Relaxed structures: C2/m Zn2V2O7(110) on P21/c ZrO2(110)

3 cells of Zn2V2O7(110) on 2 of ZrO2(110), with [1-10] along [001]; the film is strained by +1.2% and −2.5% in the plane and +0.4% along its normal. The learned potential PET-MAD placed the film on the substrate, for up to three pairs of terminations. DFT then relaxed up to 6 Å on each side of the interface, with the rest of the substrate held and the rest of the film rigid, and the same atoms of each slab alone.

The interface (164 O, 24 V, 24 Zn and 40 Zr atoms), relaxed in r2SCAN+rVV10:
252
Lattice="5.3182 0 0 -1.6613 14.559 0 0 0 51.2" pbc="T T F"
O 2.781 4.173 6.826
O 1.95 11.453 6.826
O 0.261 4.269 6.881
O -0.569 11.549 6.881
O 3.083 7.166 6.956
O 2.252 14.445 6.956
O 1.305 0.494 7.162
Zr 1.434 2.585 7.199
O 0.474 7.774 7.162
Zr 0.604 9.865 7.199
Zr 1.537 5.926 7.326
Zr 0.707 13.206 7.326
O -0.242 2.266 8.321
O -1.073 9.546 8.321
Zr 4.104 4.085 8.453
Zr 3.273 11.365 8.453
Zr 4.939 0.221 8.607
Zr 4.108 7.501 8.607
O 2.435 2.708 8.85
O 0.057 5.817 8.917
O 1.604 9.987 8.85
O -0.774 13.097 8.917
O 2.694 5.721 9.032
O 1.864 13.001 9.032
O 3.739 0.65 10.38
O 2.908 7.93 10.38
O 1.086 0.74 10.461
O 0.255 8.019 10.461
O 4.097 3.644 10.551
O 3.266 10.924 10.551
Zr 1.443 6.253 10.692
Zr 0.613 13.533 10.692
Zr 2.371 2.401 10.895
Zr 1.54 9.68 10.895
O 1.438 4.216 11.135
O 0.607 11.496 11.135
O -0.305 5.966 11.864
O -1.136 13.246 11.864
Zr 4.959 0.512 12.173
Zr 4.128 7.791 12.173
Zr -0.304 3.964 12.365
Zr -1.135 11.244 12.365
O 2.354 6.591 12.472
O 1.523 13.871 12.472
O 0.927 2.185 12.58
O 3.587 2.24 12.633
O 0.097 9.465 12.58
O 2.756 9.519 12.633
O 3.727 4.419 14.026
O 2.897 11.699 14.026
O 1.068 4.474 14.079
O 0.238 11.753 14.079
O 4.96 0.068 14.188
O 4.129 7.347 14.188
Zr 2.3 2.695 14.294
Zr 1.469 9.974 14.294
Zr 2.355 6.147 14.487
Zr 1.524 13.427 14.487
O 2.301 0.693 14.796
O 1.47 7.972 14.796
O 0.525 2.43 15.502
O -0.305 9.709 15.502
Zr -0.359 4.255 15.811
Zr -1.19 11.535 15.811
Zr 0.526 0.428 16.003
Zr -0.304 7.708 16.003
O 3.184 3.055 16.11
O 2.354 10.335 16.11
O 0.927 5.928 16.218
O 0.097 13.208 16.218
O 3.587 5.983 16.271
O 2.756 13.263 16.271
O 1.899 0.938 17.718
O 4.558 0.883 17.665
O 1.068 8.217 17.718
O 3.727 8.162 17.665
O -0.358 3.811 17.826
O -1.189 11.09 17.826
Zr 2.3 6.438 17.932
Zr 1.469 13.717 17.932
Zr 3.185 2.611 18.125
Zr 2.355 9.89 18.125
O 2.301 4.436 18.434
O 1.47 11.716 18.434
O 0.494 6.168 19.114
O -0.316 13.45 19.115
Zr 0.476 0.72 19.423
Zr -0.367 8.013 19.436
Zr 0.536 4.167 19.628
Zr -0.293 11.436 19.623
O 1.768 2.371 19.845
O 3.127 6.855 19.784
O 2.338 14.106 19.755
O 4.421 2.468 19.928
O 0.943 9.663 19.858
O 3.586 9.731 19.926
O 3.735 11.926 21.239
O 1.92 4.613 21.283
O 4.549 4.668 21.302
O 1.067 11.988 21.321
O 0.494 0.278 21.437
O -0.337 7.545 21.442
Zr 3.141 2.914 21.608
Zr 2.316 10.233 21.641
Zr 3.181 6.369 21.803
Zr 2.379 13.647 21.774
O 3.151 0.917 22.107
O 2.413 8.294 22.265
O 0.439 9.906 22.668
O 1.327 2.616 22.783
Zr 0.475 4.467 22.99
Zr -0.368 11.781 22.999
Zr 1.377 0.582 23.216
O 1.634 6.145 23.167
Zr 0.524 7.892 23.194
O 4.001 3.387 23.449
O 0.945 13.393 23.441
O 3.047 10.943 23.491
O 3.671 13.469 23.501
O 4.402 6.325 23.631
Zn 2.316 12.424 24.711
O 0.033 1.024 25.002
O -0.499 8.68 24.997
O 0.461 11.33 24.986
O 2.583 1.242 25.093
O 0.856 4.209 25.059
Zn 4.037 2.612 25.183
Zn 3.694 7.027 25.404
O 1.778 6.835 25.618
V -0.013 10.041 25.986
V 1.288 1.019 26.16
V 0.979 5.451 26.196
O 2.35 13.043 26.58
O -0.59 5.871 26.681
O 1.383 9.574 26.918
O -1.157 10.675 27.005
O 3.736 3.028 27.09
O 0.98 2.265 27.2
O -0.087 14.144 27.166
O 3.608 7.948 27.444
O 1.712 4.851 27.636
V 1.444 13.55 27.89
V 2.301 8.681 28.151
V 2.868 3.727 28.354
Zn -0.447 6.552 28.64
O 3.927 0.22 28.834
Zn -0.836 11.27 28.819
O 0.913 12.255 28.846
Zn 0.286 1.581 28.869
O 1.28 7.522 28.851
O 3.701 4.99 29.256
O 2.922 9.843 29.293
O 2.045 2.716 29.426
O 4.498 2.627 30.015
O 3.359 12.42 29.985
O 1.241 0.311 30.084
O 3.861 7.505 30.094
O 0.143 10.072 30.127
O 0.721 5.243 30.258
Zn 3.008 1.248 30.538
Zn 2.454 6.101 30.538
Zn 1.9 10.954 30.538
V -0.357 4.082 30.894
V -0.911 8.935 30.894
V -1.465 13.788 30.894
O 3.783 4.781 31.872
O 3.229 9.634 31.872
O 2.675 14.487 31.872
O 0.642 3.349 32.123
O 0.089 8.202 32.123
O -0.465 13.055 32.123
O 2.812 1.916 32.391
O 2.259 6.769 32.391
O 1.705 11.622 32.391
V 1.632 2.621 33.363
V 1.078 7.474 33.363
V 0.524 12.327 33.363
Zn 4.139 0.6 33.725
Zn 3.585 5.453 33.725
Zn 3.031 10.306 33.725
O 0.556 1.527 34.109
O 0.003 6.38 34.109
O -0.551 11.233 34.109
O 2.141 4.023 34.288
O 1.587 8.876 34.288
O 1.033 13.729 34.288
O 2.998 1.697 35.019
O 2.444 6.55 35.019
O 1.89 11.403 35.019
O 4.585 4.194 35.197
O 4.032 9.047 35.197
O 3.478 13.9 35.197
Zn 1.56 0.262 35.586
Zn 1.006 5.115 35.586
Zn 0.452 9.968 35.586
V 3.513 3.096 35.943
V 2.959 7.949 35.943
V 2.405 12.802 35.943
O 2.335 3.795 36.921
O 1.781 8.648 36.921
O 1.227 13.501 36.921
O 4.513 2.363 37.172
O 3.959 7.216 37.172
O 3.405 12.069 37.172
O 1.364 0.929 37.44
O 0.81 5.782 37.44
O 0.257 10.635 37.44
V 0.184 1.635 38.412
V -0.37 6.488 38.412
V -0.924 11.341 38.412
Zn 2.137 4.467 38.774
Zn 1.583 9.32 38.774
Zn 1.029 14.173 38.774
O 4.426 0.541 39.157
O 3.873 5.394 39.157
O 3.319 10.247 39.157
O 0.697 3.035 39.302
O 0.143 7.888 39.302
O -0.411 12.741 39.302
O 1.544 0.685 40.118
O 0.99 5.538 40.118
O 0.437 10.391 40.118
O 3.155 3.193 40.167
O 2.602 8.046 40.167
O 2.048 12.899 40.167
Zn -0.456 4.125 40.697
Zn -1.009 8.978 40.697
Zn -1.563 13.831 40.697
V 2.086 2.126 40.952
V 1.532 6.979 40.952
V 0.979 11.832 40.952
O 0.864 2.874 41.849
O 0.31 7.727 41.849
O -0.243 12.58 41.849
O 3.119 1.506 42.188
O 2.565 6.359 42.188
O 2.012 11.213 42.188
O 4.504 4.543 42.747
O 3.95 9.396 42.747
O 3.396 14.249 42.747
V 3.889 0.676 43.526
V 3.335 5.529 43.526
V 2.781 10.382 43.526
Zn 0.554 3.421 43.724
Zn 0 8.274 43.724
Zn -0.554 13.127 43.724
O 2.094 4.574 44.225
O 1.54 9.427 44.225
O 0.987 14.28 44.225
O 4.723 1.895 44.367
O 4.17 6.748 44.367
O 3.616 11.601 44.367

The strained slab of C2/m Zn2V2O7(110) alone (84 O, 24 V and 24 Zn atoms), relaxed in r2SCAN+rVV10:
132
Lattice="5.3182 0 0 -1.6613 14.559 0 0 0 33.6" pbc="T T F"
O -0.394 14.416 6.84
O 0.491 3.908 7.27
O -0.327 8.436 7.272
O 2.44 6.01 7.44
O 1.572 10.6 7.359
O 3.276 1.533 7.539
Zn 4.85 2.401 8.044
Zn 3.966 6.959 8.035
V 2.024 0.521 8.077
V 1.271 5.05 8.212
V 0.441 9.609 8.181
Zn 2.919 11.316 8.396
O 0.076 5.987 9.045
O -0.736 10.554 9.013
O 0.831 1.325 9.088
O 1.005 13.775 9.194
O 2.063 4.204 9.508
O 1.39 8.914 9.46
O 3.231 12.52 9.823
O 4.363 2.94 9.92
O 3.673 7.652 9.871
V 1.897 13.34 10.577
V 3.09 3.609 10.78
V 2.468 8.42 10.769
Zn 0.338 1.601 11.012
Zn -0.261 6.409 11.031
Zn -0.842 11.331 11.053
O 0.875 12.265 11.408
O 4.051 0.187 11.462
O 2.951 9.913 11.518
O 2.042 2.554 11.599
O 3.595 5.061 11.62
O 1.393 7.412 11.608
O 4.48 2.668 12.429
O 3.859 7.579 12.38
O 3.335 12.39 12.437
O 1.238 0.308 12.463
O 0.727 5.152 12.497
O 0.125 10.056 12.5
Zn 3.017 1.252 12.933
Zn 2.463 6.105 12.933
Zn 1.91 10.958 12.933
V -0.348 4.085 13.29
V -0.902 8.938 13.29
V -1.456 13.791 13.29
O 3.793 4.785 14.267
O 3.239 9.638 14.267
O 2.685 14.491 14.267
O 0.652 3.353 14.518
O 0.098 8.206 14.518
O -0.456 13.059 14.518
O 2.822 1.919 14.787
O 2.268 6.772 14.787
O 1.714 11.625 14.787
V 1.641 2.625 15.759
V 1.087 7.478 15.759
V 0.534 12.331 15.759
Zn 4.148 0.604 16.121
Zn 3.594 5.457 16.121
Zn 3.041 10.31 16.121
O 0.566 1.531 16.504
O 0.012 6.384 16.504
O -0.542 11.237 16.504
O 2.15 4.027 16.683
O 1.597 8.88 16.683
O 1.043 13.733 16.683
O 3.007 1.701 17.415
O 2.453 6.554 17.415
O 1.9 11.406 17.415
O 4.595 4.198 17.592
O 4.041 9.051 17.592
O 3.487 13.904 17.592
Zn 1.569 0.266 17.982
Zn 1.015 5.119 17.982
Zn 0.462 9.972 17.982
V 3.522 3.099 18.338
V 2.968 7.952 18.338
V 2.415 12.805 18.338
O 2.345 3.798 19.316
O 1.791 8.651 19.316
O 1.237 13.504 19.316
O 4.522 2.367 19.567
O 3.968 7.22 19.567
O 3.415 12.073 19.567
O 1.374 0.933 19.835
O 0.82 5.786 19.835
O 0.266 10.639 19.835
V 0.193 1.639 20.807
V -0.361 6.492 20.807
V -0.914 11.345 20.807
Zn 2.146 4.47 21.169
Zn 1.593 9.323 21.169
Zn 1.039 14.176 21.169
O 4.436 0.545 21.553
O 3.882 5.398 21.553
O 3.328 10.251 21.553
O 0.707 3.039 21.698
O 0.153 7.892 21.698
O -0.401 12.745 21.698
O 1.554 0.689 22.514
O 1 5.542 22.514
O 0.446 10.395 22.514
O 3.165 3.197 22.563
O 2.611 8.05 22.563
O 2.057 12.903 22.563
Zn -0.446 4.128 23.093
Zn -1 8.981 23.093
Zn -1.554 13.834 23.093
V 2.096 2.13 23.348
V 1.542 6.983 23.348
V 0.988 11.836 23.348
O 0.874 2.878 24.244
O 0.32 7.731 24.244
O -0.234 12.584 24.244
O 3.129 1.51 24.584
O 2.575 6.363 24.584
O 2.021 11.216 24.584
O 4.513 4.547 25.143
O 3.959 9.4 25.143
O 3.406 14.253 25.143
V 3.898 0.679 25.921
V 3.344 5.532 25.921
V 2.791 10.386 25.921
Zn 0.563 3.425 26.12
Zn 0.01 8.277 26.12
Zn -0.544 13.13 26.12
O 2.104 4.577 26.621
O 1.55 9.43 26.621
O 0.996 14.283 26.621
O 4.733 1.899 26.763
O 4.179 6.752 26.763
O 3.625 11.605 26.763
